Relaxed crystal structures

NiAl3Ge3 (P4/nmm), relaxed in r2SCAN:
{"group": "P4/nmm", "origin": 2, "cell": {"a": 4.07, "c": 14.45}, "sites": [["Ni", "2c", 0.25, 0.25, 0.101], ["Al", "2a", 0.75, 0.25, 0], ["Al", "4f", 0.75, 0.25, 0.1858], ["Ge", "2c", 0.25, 0.25, 0.3161], ["Ge", "2c", 0.25, 0.25, 0.5071], ["Ge", "2c", 0.25, 0.25, 0.6857]]}

NiAl3Ge3 (Cmcm), relaxed in r2SCAN:
{"group": "Cmcm", "cell": {"a": 4.021, "b": 32.774, "c": 3.974}, "sites": [["Ge", "4c", 0, 0.0218, 0.25], ["Ge", "4c", 0, 0.5653, 0.25], ["Ge", "4c", 0, 0.3884, 0.25], ["Al", "4c", 0, 0.8384, 0.25], ["Al", "4c", 0, 0.6692, 0.25], ["Ni", "4c", 0, 0.2048, 0.25], ["Al", "4c", 0, 0.7524, 0.25]]}

NiAl3Ge3 (P-3m1), relaxed in r2SCAN:
{"group": "P-3m1", "cell": {"a": 3.962, "c": 19.629}, "sites": [["Al", "2d", "1/3", "2/3", 0.0377], ["Ni", "2d", "2/3", "1/3", 0.0885], ["Al", "2c", 0, 0, 0.1203], ["Al", "2d", "2/3", "1/3", 0.2111], ["Ge", "2d", "1/3", "2/3", 0.2699], ["Ge", "2d", "1/3", "2/3", 0.3934], ["Ge", "2c", 0, 0, 0.4375]]}

Ni3Al4 (I4/mmm), relaxed in r2SCAN:
{"group": "I4/mmm", "cell": {"a": 4.013, "c": 11.359}, "sites": [["Ni", "2a", 0, 0, 0], ["Ni", "4e", 0, 0, 0.2408], ["Al", "8g", 0, 0.5, 0.1209]]}

NiAl3Ge3 (Pmm2), relaxed in r2SCAN:
{"group": "Pmm2", "cell": {"a": 4.014, "b": 4.003, "c": 78.721}, "sites": [["Al", "1b", 0, 0.5, 0.9985], ["Al", "1c", 0.5, 0, 0.001], ["Ni", "1a", 0, 0, 0.0164], ["Al", "1b", 0, 0.5, 0.0339], ["Al", "1c", 0.5, 0, 0.0348], ["Ni", "1a", 0, 0, 0.0515], ["Ni", "1d", 0.5, 0.5, 0.0541], ["Al", "1b", 0, 0.5, 0.0714], ["Al", "1c", 0.5, 0, 0.0715], ["Ni", "1d", 0.5, 0.5, 0.0889], ["Al", "1b", 0, 0.5, 0.1064], ["Al", "1c", 0.5, 0, 0.1064], ["Ni", "1d", 0.5, 0.5, 0.1237], ["Ni", "1a", 0, 0, 0.1263], ["Al", "1b", 0, 0.5, 0.1436], ["Al", "1c", 0.5, 0, 0.1436], ["Ni", "1a", 0, 0, 0.1611], ["Al", "1b", 0, 0.5, 0.1786], ["Al", "1c", 0.5, 0, 0.1785], ["Ni", "1a", 0, 0, 0.1961], ["Ni", "1d", 0.5, 0.5, 0.1984], ["Al", "1b", 0, 0.5, 0.2157], ["Al", "1c", 0.5, 0, 0.2157], ["Ni", "1d", 0.5, 0.5, 0.2333], ["Al", "1b", 0, 0.5, 0.2506], ["Al", "1c", 0.5, 0, 0.2505], ["Al", "1a", 0, 0, 0.2759], ["Al", "1d", 0.5, 0.5, 0.2763], ["Al", "1b", 0, 0.5, 0.3019], ["Al", "1c", 0.5, 0, 0.3018], ["Al", "1a", 0, 0, 0.3273], ["Al", "1d", 0.5, 0.5, 0.3274], ["Al", "1b", 0, 0.5, 0.3527], ["Al", "1c", 0.5, 0, 0.3525], ["Al", "1a", 0, 0, 0.3779], ["Al", "1d", 0.5, 0.5, 0.3779], ["Al", "1b", 0, 0.5, 0.4037], ["Al", "1c", 0.5, 0, 0.4027], ["Al", "1a", 0, 0, 0.4299], ["Al", "1d", 0.5, 0.5, 0.4274], ["Ge", "1c", 0.5, 0, 0.4514], ["Ge", "1d", 0.5, 0.5, 0.4712], ["Ge", "1b", 0, 0.5, 0.4893], ["Ge", "1a", 0, 0, 0.5074], ["Ge", "1c", 0.5, 0, 0.5255], ["Ge", "1d", 0.5, 0.5, 0.5435], ["Ge", "1b", 0, 0.5, 0.5615], ["Ge", "1a", 0, 0, 0.5796], ["Ge", "1c", 0.5, 0, 0.5976], ["Ge", "1d", 0.5, 0.5, 0.6157], ["Ge", "1b", 0, 0.5, 0.6337], ["Ge", "1a", 0, 0, 0.6518], ["Ge", "1c", 0.5, 0, 0.6698], ["Ge", "1d", 0.5, 0.5, 0.6878], ["Ge", "1b", 0, 0.5, 0.7058], ["Ge", "1a", 0, 0, 0.7239], ["Ge", "1c", 0.5, 0, 0.7419], ["Ge", "1d", 0.5, 0.5, 0.76], ["Ge", "1b", 0, 0.5, 0.778], ["Ge", "1a", 0, 0, 0.796], ["Ge", "1c", 0.5, 0, 0.814], ["Ge", "1d", 0.5, 0.5, 0.8321], ["Ge", "1b", 0, 0.5, 0.8501], ["Ge", "1a", 0, 0, 0.8682], ["Ge", "1c", 0.5, 0, 0.8862], ["Ge", "1d", 0.5, 0.5, 0.9043], ["Ge", "1b", 0, 0.5, 0.9223], ["Ge", "1a", 0, 0, 0.9404], ["Ge", "1c", 0.5, 0, 0.9585], ["Ge", "1d", 0.5, 0.5, 0.9778]]}

NiAl3Ge3 (R-3m), relaxed in r2SCAN:
{"group": "R-3m", "cell": {"a": 4.02, "c": 57.193}, "sites": [["Al", "6c", 0, 0, 0.3471], ["Ni", "6c", 0, 0, 0.6957], ["Al", "6c", 0, 0, 0.0412], ["Al", "6c", 0, 0, 0.7375], ["Ge", "6c", 0, 0, 0.088], ["Ge", "6c", 0, 0, 0.1307], ["Ge", "6c", 0, 0, 0.4784]]}

NiAl3Ge3 (P-3m1), relaxed in r2SCAN:
{"group": "P-3m1", "cell": {"a": 4.018, "c": 38.194}, "sites": [["Al", "2d", "1/3", "2/3", 0.0192], ["Ni", "2d", "2/3", "1/3", 0.0446], ["Al", "2c", 0, 0, 0.0634], ["Ni", "2d", "1/3", "2/3", 0.083], ["Al", "2d", "2/3", "1/3", 0.107], ["Al", "2d", "1/3", "2/3", 0.1476], ["Ge", "2d", "2/3", "1/3", 0.1727], ["Al", "2d", "2/3", "1/3", 0.2363], ["Ge", "2c", 0, 0, 0.2659], ["Al", "2d", "1/3", "2/3", 0.2955], ["Ge", "2d", "1/3", "2/3", 0.3605], ["Ge", "2d", "2/3", "1/3", 0.382], ["Ge", "2d", "2/3", "1/3", 0.4465], ["Ge", "2c", 0, 0, 0.4677]]}

NiAl3Ge3 (P-3m1), relaxed in r2SCAN:
{"group": "P-3m1", "cell": {"a": 4.022, "c": 76.335}, "sites": [["Al", "2d", "1/3", "2/3", 0.0094], ["Ni", "2d", "2/3", "1/3", 0.0225], ["Al", "2c", 0, 0, 0.0317], ["Ni", "2d", "1/3", "2/3", 0.0411], ["Al", "2d", "2/3", "1/3", 0.0541], ["Al", "2d", "1/3", "2/3", 0.0732], ["Ni", "2d", "2/3", "1/3", 0.0859], ["Al", "2c", 0, 0, 0.0952], ["Ni", "2d", "1/3", "2/3", 0.1051], ["Al", "2d", "2/3", "1/3", 0.1171], ["Al", "2d", "1/3", "2/3", 0.1375], ["Ge", "2d", "2/3", "1/3", 0.15], ["Al", "2d", "2/3", "1/3", 0.1818], ["Ge", "2c", 0, 0, 0.1966], ["Al", "2d", "1/3", "2/3", 0.2114], ["Ge", "2d", "1/3", "2/3", 0.2439], ["Ge", "2d", "2/3", "1/3", 0.2547], ["Ge", "2d", "2/3", "1/3", 0.2869], ["Ge", "2c", 0, 0, 0.2976], ["Ge", "2c", 0, 0, 0.3299], ["Ge", "2d", "1/3", "2/3", 0.3405], ["Ge", "2d", "1/3", "2/3", 0.3728], ["Ge", "2d", "2/3", "1/3", 0.3836], ["Al", "2d", "2/3", "1/3", 0.4161], ["Ge", "2c", 0, 0, 0.4311], ["Al", "2d", "1/3", "2/3", 0.4457], ["Ge", "2d", "1/3", "2/3", 0.4778], ["Al", "2d", "2/3", "1/3", 0.4877]]}

NiAl3Ge3 (P-3m1), relaxed in r2SCAN:
{"group": "P-3m1", "cell": {"a": 4.012, "c": 95.648}, "sites": [["Al", "2d", "1/3", "2/3", 0.0075], ["Ni", "2d", "2/3", "1/3", 0.018], ["Al", "2c", 0, 0, 0.0253], ["Ni", "2d", "1/3", "2/3", 0.0329], ["Al", "2d", "2/3", "1/3", 0.0432], ["Al", "2d", "1/3", "2/3", 0.0584], ["Ni", "2d", "2/3", "1/3", 0.0687], ["Al", "2c", 0, 0, 0.0761], ["Ni", "2d", "1/3", "2/3", 0.084], ["Al", "2d", "2/3", "1/3", 0.0936], ["Al", "2d", "1/3", "2/3", 0.1098], ["Ge", "2d", "2/3", "1/3", 0.1199], ["Al", "2d", "2/3", "1/3", 0.1454], ["Ge", "2c", 0, 0, 0.1571], ["Al", "2d", "1/3", "2/3", 0.1694], ["Ge", "2d", "1/3", "2/3", 0.1949], ["Al", "2c", 0, 0, 0.2052], ["Al", "2d", "1/3", "2/3", 0.2225], ["Ni", "2c", 0, 0, 0.2305], ["Al", "2d", "2/3", "1/3", 0.2384], ["Al", "2c", 0, 0, 0.2557], ["Ge", "2d", "2/3", "1/3", 0.266], ["Al", "2d", "2/3", "1/3", 0.2915], ["Ge", "2c", 0, 0, 0.3038], ["Al", "2d", "1/3", "2/3", 0.3155], ["Ge", "2d", "1/3", "2/3", 0.3414], ["Ge", "2d", "2/3", "1/3", 0.3501], ["Ge", "2d", "2/3", "1/3", 0.3758], ["Ge", "2c", 0, 0, 0.3843], ["Ge", "2c", 0, 0, 0.41], ["Ge", "2d", "1/3", "2/3", 0.4186], ["Ge", "2d", "1/3", "2/3", 0.4443], ["Ge", "2d", "2/3", "1/3", 0.4529], ["Ge", "2d", "2/3", "1/3", 0.4786], ["Ge", "2c", 0, 0, 0.4871]]}

NiAl3Ge3 (R3m), relaxed in r2SCAN:
{"group": "R3m", "cell": {"a": 4.062, "c": 27.453}, "sites": [["Ni", "3a", 0, 0, 0], ["Al", "3a", 0, 0, 0.3516], ["Ge", "3a", 0, 0, 0.0862], ["Ge", "3a", 0, 0, 0.4563], ["Al", "3a", 0, 0, 0.6385], ["Al", "3a", 0, 0, 0.9112], ["Ge", "3a", 0, 0, 0.5443]]}

NiAl3Ge3 (Cmmm), relaxed in r2SCAN:
{"group": "Cmmm", "cell": {"a": 4.007, "b": 32.124, "c": 4.075}, "sites": [["Ni", "4i", 0, 0.458, 0], ["Al", "2a", 0, 0, 0], ["Al", "2c", 0.5, 0, 0.5], ["Al", "4i", 0, 0.0864, 0], ["Al", "4j", 0, 0.4191, 0.5], ["Ge", "4i", 0, 0.272, 0], ["Ge", "4j", 0, 0.1361, 0.5], ["Ge", "4j", 0, 0.3161, 0.5]]}

NiAl3Ge3 (P3m1), relaxed in r2SCAN:
{"group": "P3m1", "cell": {"a": 4.022, "c": 104.336}, "sites": [["Ge", "1c", "2/3", "1/3", 0], ["Al", "1b", "1/3", "2/3", 0.0094], ["Al", "1c", "2/3", "1/3", 0.0244], ["Ni", "1b", "1/3", "2/3", 0.033], ["Al", "1a", 0, 0, 0.0404], ["Ni", "1c", "2/3", "1/3", 0.0471], ["Al", "1b", "1/3", "2/3", 0.0565], ["Al", "1c", "2/3", "1/3", 0.0703], ["Ni", "1b", "1/3", "2/3", 0.0799], ["Al", "1a", 0, 0, 0.0867], ["Ni", "1c", "2/3", "1/3", 0.0935], ["Al", "1b", "1/3", "2/3", 0.103], ["Al", "1c", "2/3", "1/3", 0.1169], ["Ni", "1b", "1/3", "2/3", 0.1263], ["Al", "1a", 0, 0, 0.133], ["Ni", "1c", "2/3", "1/3", 0.1402], ["Al", "1b", "1/3", "2/3", 0.1491], ["Al", "1c", "2/3", "1/3", 0.164], ["Ge", "1b", "1/3", "2/3", 0.1731], ["Al", "1b", "1/3", "2/3", 0.1966], ["Ge", "1c", "2/3", "1/3", 0.2075], ["Al", "1a", 0, 0, 0.2185], ["Ge", "1a", 0, 0, 0.2419], ["Al", "1b", "1/3", "2/3", 0.2514], ["Al", "1a", 0, 0, 0.267], ["Ni", "1b", "1/3", "2/3", 0.2745], ["Al", "1c", "2/3", "1/3", 0.2816], ["Al", "1b", "1/3", "2/3", 0.2975], ["Ge", "1c", "2/3", "1/3", 0.3073], ["Ge", "1c", "2/3", "1/3", 0.3306], ["Ge", "1a", 0, 0, 0.3385], ["Ge", "1a", 0, 0, 0.3621], ["Ge", "1b", "1/3", "2/3", 0.3701], ["Ge", "1b", "1/3", "2/3", 0.3934], ["Al", "1c", "2/3", "1/3", 0.4031], ["Al", "1b", "1/3", "2/3", 0.419], ["Ni", "1c", "2/3", "1/3", 0.4262], ["Al", "1a", 0, 0, 0.4333], ["Al", "1c", "2/3", "1/3", 0.4492], ["Ge", "1a", 0, 0, 0.459], ["Ge", "1a", 0, 0, 0.4823], ["Ge", "1b", "1/3", "2/3", 0.4902], ["Ge", "1b", "1/3", "2/3", 0.5138], ["Ge", "1c", "2/3", "1/3", 0.5218], ["Ge", "1c", "2/3", "1/3", 0.5451], ["Al", "1a", 0, 0, 0.5548], ["Al", "1c", "2/3", "1/3", 0.5707], ["Ni", "1a", 0, 0, 0.5779], ["Al", "1b", "1/3", "2/3", 0.585], ["Al", "1a", 0, 0, 0.6009], ["Ge", "1b", "1/3", "2/3", 0.6107], ["Ge", "1b", "1/3", "2/3", 0.634], ["Ge", "1c", "2/3", "1/3", 0.6419], ["Ge", "1c", "2/3", "1/3", 0.6655], ["Ge", "1a", 0, 0, 0.6735], ["Ge", "1a", 0, 0, 0.6968], ["Al", "1b", "1/3", "2/3", 0.7065], ["Al", "1a", 0, 0, 0.7224], ["Ni", "1b", "1/3", "2/3", 0.7296], ["Al", "1c", "2/3", "1/3", 0.7367], ["Al", "1b", "1/3", "2/3", 0.7526], ["Ge", "1c", "2/3", "1/3", 0.7624], ["Ge", "1c", "2/3", "1/3", 0.7857], ["Ge", "1a", 0, 0, 0.7936], ["Ge", "1a", 0, 0, 0.8172], ["Ge", "1b", "1/3", "2/3", 0.8251], ["Ge", "1b", "1/3", "2/3", 0.8484], ["Al", "1c", "2/3", "1/3", 0.8582], ["Al", "1b", "1/3", "2/3", 0.8741], ["Ni", "1c", "2/3", "1/3", 0.8812], ["Al", "1a", 0, 0, 0.8882], ["Al", "1c", "2/3", "1/3", 0.9043], ["Ge", "1a", 0, 0, 0.914], ["Ge", "1a", 0, 0, 0.9372], ["Ge", "1b", "1/3", "2/3", 0.9451], ["Ge", "1b", "1/3", "2/3", 0.9687], ["Ge", "1c", "2/3", "1/3", 0.9766]]}

NiAl3Ge3 (P-3m1), relaxed in PBEsol:
{"group": "P-3m1", "cell": {"a": 4.007, "c": 95.796}, "sites": [["Al", "2d", "1/3", "2/3", 0.0075], ["Ni", "2d", "2/3", "1/3", 0.018], ["Al", "2c", 0, 0, 0.0253], ["Ni", "2d", "1/3", "2/3", 0.0328], ["Al", "2d", "2/3", "1/3", 0.0432], ["Al", "2d", "1/3", "2/3", 0.0583], ["Ni", "2d", "2/3", "1/3", 0.0685], ["Al", "2c", 0, 0, 0.0759], ["Ni", "2d", "1/3", "2/3", 0.0838], ["Al", "2d", "2/3", "1/3", 0.0934], ["Al", "2d", "1/3", "2/3", 0.1095], ["Ge", "2d", "2/3", "1/3", 0.12], ["Al", "2d", "2/3", "1/3", 0.1455], ["Ge", "2c", 0, 0, 0.1571], ["Al", "2d", "1/3", "2/3", 0.1693], ["Ge", "2d", "1/3", "2/3", 0.1949], ["Al", "2c", 0, 0, 0.2055], ["Al", "2d", "1/3", "2/3", 0.2227], ["Ni", "2c", 0, 0, 0.2306], ["Al", "2d", "2/3", "1/3", 0.2385], ["Al", "2c", 0, 0, 0.2557], ["Ge", "2d", "2/3", "1/3", 0.2663], ["Al", "2d", "2/3", "1/3", 0.2918], ["Ge", "2c", 0, 0, 0.304], ["Al", "2d", "1/3", "2/3", 0.3157], ["Ge", "2d", "1/3", "2/3", 0.3416], ["Ge", "2d", "2/3", "1/3", 0.3502], ["Ge", "2d", "2/3", "1/3", 0.3759], ["Ge", "2c", 0, 0, 0.3844], ["Ge", "2c", 0, 0, 0.4101], ["Ge", "2d", "1/3", "2/3", 0.4187], ["Ge", "2d", "1/3", "2/3", 0.4443], ["Ge", "2d", "2/3", "1/3", 0.4529], ["Ge", "2d", "2/3", "1/3", 0.4786], ["Ge", "2c", 0, 0, 0.4872]]}

NiAl3Ge3 (P-3m1), relaxed in r2SCAN:
{"group": "P-3m1", "cell": {"a": 4.008, "c": 55.983}, "sites": [["Ni", "2c", 0, 0, 0.1342], ["Ni", "2d", "1/3", "2/3", 0.0299], ["Ni", "2d", "1/3", "2/3", 0.7612], ["Al", "2c", 0, 0, 0.0425], ["Al", "2c", 0, 0, 0.0925], ["Al", "2c", 0, 0, 0.1756], ["Al", "2c", 0, 0, 0.2245], ["Al", "2d", "1/3", "2/3", 0.1209], ["Al", "2d", "1/3", "2/3", 0.2534], ["Al", "2d", "1/3", "2/3", 0.3014], ["Al", "2d", "1/3", "2/3", 0.8536], ["Al", "2d", "1/3", "2/3", 0.9865], ["Ge", "2c", 0, 0, 0.4781], ["Ge", "2d", "1/3", "2/3", 0.0714], ["Ge", "2d", "1/3", "2/3", 0.3456], ["Ge", "2d", "1/3", "2/3", 0.4195], ["Ge", "2d", "1/3", "2/3", 0.4634], ["Ge", "2d", "1/3", "2/3", 0.5952], ["Ge", "2d", "1/3", "2/3", 0.6394], ["Ge", "2d", "1/3", "2/3", 0.719], ["Ge", "2d", "1/3", "2/3", 0.803]]}

NiAl3Ge (R3m), relaxed in r2SCAN:
{"group": "R3m", "cell": {"a": 4.052, "c": 17.415}, "sites": [["Ni", "3a", 0, 0, 0], ["Ge", "3a", 0, 0, 0.1343], ["Al", "3a", 0, 0, 0.867], ["Al", "3a", 0, 0, 0.7077], ["Al", "3a", 0, 0, 0.2915]]}

NiAl3Ge (R3m), relaxed in r2SCAN:
{"group": "R3m", "cell": {"a": 4.023, "c": 17.66}, "sites": [["Ni", "3a", 0, 0, 0], ["Ge", "3a", 0, 0, 0.1336], ["Al", "3a", 0, 0, 0.866], ["Al", "3a", 0, 0, 0.3775], ["Al", "3a", 0, 0, 0.6299]]}

NiAl3Ge3 (P-3m1), relaxed in PBEsol:
{"group": "P-3m1", "cell": {"a": 4.003, "c": 56.012}, "sites": [["Ni", "2c", 0, 0, 0.1342], ["Ni", "2d", "1/3", "2/3", 0.0299], ["Ni", "2d", "1/3", "2/3", 0.7611], ["Al", "2c", 0, 0, 0.0423], ["Al", "2c", 0, 0, 0.0925], ["Al", "2c", 0, 0, 0.1757], ["Al", "2c", 0, 0, 0.2247], ["Al", "2d", "1/3", "2/3", 0.1208], ["Al", "2d", "1/3", "2/3", 0.2533], ["Al", "2d", "1/3", "2/3", 0.3015], ["Al", "2d", "1/3", "2/3", 0.8536], ["Al", "2d", "1/3", "2/3", 0.9865], ["Ge", "2c", 0, 0, 0.4781], ["Ge", "2d", "1/3", "2/3", 0.0713], ["Ge", "2d", "1/3", "2/3", 0.3457], ["Ge", "2d", "1/3", "2/3", 0.4196], ["Ge", "2d", "1/3", "2/3", 0.4634], ["Ge", "2d", "1/3", "2/3", 0.5952], ["Ge", "2d", "1/3", "2/3", 0.6393], ["Ge", "2d", "1/3", "2/3", 0.7189], ["Ge", "2d", "1/3", "2/3", 0.8028]]}
